Relaxed surfaces of Ti3Cu3O (Fd-3m)

Miller indices refer to the conventional cell with roughly a = 11.2 Å. A slab's termination, or an adsorbate's site, needn't be the most stable one. Unless it was free, the lattice is the bulk crystal's, which may come from another functional.

A (111) slab with OH added as an adsorbate (Cu24HO9Ti24, net moment 13.1 μB), relaxed in r2SCAN with the first 28 atoms held:
58
Lattice="7.896 0 0 -3.948 6.8381 0 0 0 26.1098" pbc="T T F"
Cu 0.698 2.683 6.135
Cu 3.25 2.683 6.135
Cu 1.974 4.892 6.135
Ti 4.344 0.229 6.387
Ti 7.5 0.229 6.387
Ti 5.922 2.962 6.387
Cu -1.974 5.698 6.711
O 5.922 1.14 7.374
Cu 1.974 1.148 7.457
Cu 0.007 4.555 7.457
Cu 3.941 4.555 7.457
Cu 1.974 3.419 8.277
Ti -0.508 1.986 8.62
Ti 4.456 1.986 8.62
Ti 1.974 6.285 8.62
Cu -1.974 4.179 8.806
Cu -3.29 6.458 8.806
Cu -0.658 6.458 8.806
Ti 1.974 1.723 10.275
Ti 0.505 4.267 10.275
Ti 3.443 4.267 10.275
O 0 2.279 10.669
O 3.948 2.279 10.669
Cu -1.974 5.698 10.669
O 1.974 5.698 10.669
Ti 4.453 0.291 11.063
Ti 7.391 0.291 11.063
Ti 5.922 2.836 11.063
Cu 1.974 0.386 12.549
Cu -0.653 4.936 12.549
Cu 4.601 4.935 12.549
Ti 0.502 2.569 12.688
Ti 3.446 2.569 12.688
Ti 1.974 5.119 12.688
Cu 5.922 1.14 13.074
Cu 3.957 0.005 13.89
Cu 7.887 0.005 13.89
O 1.974 3.419 13.912
Cu 5.922 3.409 13.89
Cu -1.974 5.698 14.7
Ti 1.974 1.69 15.075
Ti 0.477 4.283 15.075
Ti 3.472 4.284 15.075
Cu -0.683 1.885 15.277
Cu 4.632 1.885 15.277
Cu 1.974 6.488 15.277
Ti -1.974 4.012 16.647
Ti -3.435 6.542 16.647
Ti -0.513 6.541 16.647
O 1.974 1.055 17.172
O -0.073 4.601 17.172
O 4.021 4.601 17.172
Cu 5.922 1.14 17.27
Ti 0.556 2.6 17.363
Ti 3.392 2.601 17.363
Ti 1.974 5.055 17.363
O 1.974 3.419 18.742
H 1.974 3.419 19.703

A (111) slab with OH added as an adsorbate (Cu24HO9Ti24, net moment 11.6 μB), relaxed in r2SCAN with the first 28 atoms held:
58
Lattice="7.896 0 0 -3.948 6.8381 0 0 0 26.1098" pbc="T T F"
Cu 5.922 1.14 6.334
Ti 0.558 2.602 6.291
Ti 3.39 2.602 6.291
Ti 1.974 5.054 6.291
O 1.974 1.09 6.42
O -0.043 4.583 6.42
O 3.991 4.583 6.42
Ti -1.974 4.035 6.952
Ti -3.415 6.53 6.952
Ti -0.533 6.53 6.952
Cu -0.686 1.883 8.334
Cu 4.634 1.883 8.334
Cu 1.974 6.491 8.334
Ti 1.974 1.685 8.549
Ti 0.472 4.286 8.549
Ti 3.476 4.286 8.549
Cu -1.974 5.698 8.915
Cu 0 0 9.717
Cu 3.948 0 9.717
Cu -1.974 3.419 9.717
O 1.974 3.419 9.717
Cu 5.922 1.14 10.53
Ti 0.505 2.571 10.935
Ti 3.443 2.571 10.935
Ti 1.974 5.115 10.935
Cu 1.974 0.387 11.063
Cu -0.652 4.935 11.063
Cu 4.6 4.935 11.063
Ti 4.462 0.297 12.563
Ti 7.382 0.297 12.563
Ti 5.922 2.825 12.563
Cu -1.974 5.698 12.93
O 0 2.279 12.955
O 3.948 2.279 12.955
O 1.974 5.699 12.955
Ti 1.974 1.718 13.326
Ti 0.501 4.27 13.326
Ti 3.447 4.27 13.326
Cu -1.974 4.18 14.808
Cu -3.289 6.458 14.808
Cu -0.659 6.458 14.808
Ti -0.49 1.996 15.007
Ti 4.438 1.996 15.007
Ti 1.974 6.264 15.007
Cu 1.974 3.419 15.299
O 5.922 1.14 16.146
Cu 1.974 1.129 16.161
Cu -0.01 4.564 16.161
Cu 3.958 4.564 16.161
Cu -1.974 5.698 16.942
Ti 4.383 0.251 17.263
Ti 7.461 0.251 17.263
Ti 5.922 2.917 17.263
Cu 0.727 2.699 17.437
Cu 3.221 2.699 17.437
Cu 1.974 4.86 17.437
O 5.922 1.14 18.518
H 5.922 1.14 19.479
